Relaxed structures: LaOI on MoSi2N4

In the stack, the two sheets are strained by up to about 3% to share a cell.

The stack (I10La10Mo12N48O10Si24), relaxed in r2SCAN+rVV10:
114
Lattice="5.8176 0 0 -2.9088 14.8285 0 0 0 30.6819" pbc="T T F"
N 1.455 0.832 6.996
N 4.364 0.832 6.997
N 0 3.303 6.997
N 2.909 3.303 6.997
N 1.455 5.774 6.997
N 4.364 5.774 6.996
N 0.001 8.246 6.996
N 2.909 8.246 6.996
N -1.454 10.717 6.997
N 1.455 10.717 6.997
N 0.001 13.189 6.997
N 2.909 13.189 6.996
Si 0.001 1.646 7.496
Si 2.909 1.646 7.496
Si 1.455 4.117 7.496
Si 4.363 4.117 7.496
Si 0 6.589 7.496
Si 2.909 6.589 7.496
Si -1.454 9.06 7.496
Si 1.455 9.06 7.496
Si 0 11.531 7.496
Si 2.909 11.531 7.496
Si -1.454 14.003 7.496
Si 1.455 14.003 7.496
N 0 1.645 9.23
N 2.908 1.645 9.23
N 1.454 4.116 9.229
N 4.363 4.116 9.229
N 0 6.588 9.23
N 2.909 6.588 9.23
N -1.455 9.059 9.229
N 1.454 9.059 9.23
N 0 11.531 9.229
N 2.909 11.531 9.229
N -1.455 14.002 9.23
N 1.454 14.002 9.23
Mo 1.454 2.465 10.479
Mo 4.363 2.465 10.479
Mo 0 4.937 10.479
Mo 2.909 4.937 10.479
Mo 1.454 7.408 10.479
Mo 4.363 7.408 10.479
Mo 0 9.879 10.479
Mo 2.908 9.879 10.479
Mo -1.454 12.351 10.479
Mo 1.454 12.351 10.479
Mo 0 14.822 10.479
Mo 2.908 14.822 10.479
N -0.001 1.645 11.729
N 2.909 1.645 11.729
N 1.454 4.116 11.729
N 4.363 4.116 11.729
N 0 6.588 11.729
N 2.908 6.588 11.729
N -1.455 9.059 11.728
N 1.454 9.059 11.73
N 0.001 11.531 11.729
N 2.908 11.53 11.728
N -1.454 14.001 11.728
N 1.454 14.002 11.73
Si 0 1.645 13.462
Si 2.909 1.646 13.463
Si 1.454 4.116 13.462
Si 4.363 4.117 13.464
Si 0 6.589 13.463
Si 2.909 6.589 13.463
Si -1.454 9.06 13.46
Si 1.455 9.06 13.464
Si 0 11.531 13.462
Si 2.909 11.531 13.461
Si -1.454 14.002 13.46
Si 1.455 14.002 13.465
N 1.454 0.83 13.954
N 4.364 0.832 13.964
N 0.001 3.302 13.961
N 2.909 3.303 13.962
N 1.455 5.774 13.962
N 4.363 5.776 13.957
N -0.001 8.246 13.962
N 2.91 8.247 13.958
N -1.455 10.717 13.951
N 1.455 10.717 13.965
N -0.001 13.188 13.962
N 2.911 13.188 13.957
I 1.765 1.655 17.513
I 4.673 4.617 17.512
I 1.763 7.584 17.512
I -1.143 10.549 17.516
I 1.763 13.516 17.513
La 4.673 1.654 19.409
La 1.764 4.618 19.409
La -1.144 7.584 19.41
La 1.764 10.55 19.409
La -1.144 13.516 19.409
O 0.31 0.17 20.595
O 3.218 0.17 20.595
O 0.31 3.136 20.596
O 3.218 3.136 20.596
O 0.309 6.101 20.595
O 3.218 6.101 20.595
O 0.31 9.067 20.596
O 3.218 9.067 20.595
O 0.31 12.033 20.595
O 3.218 12.033 20.595
La 1.764 1.653 21.781
La 4.673 4.619 21.781
La 1.764 7.584 21.781
La -1.144 10.55 21.78
La 1.764 13.516 21.781
I 4.673 1.653 23.679
I 1.764 4.619 23.679
I -1.145 7.584 23.679
I 1.764 10.55 23.679
I -1.145 13.516 23.679
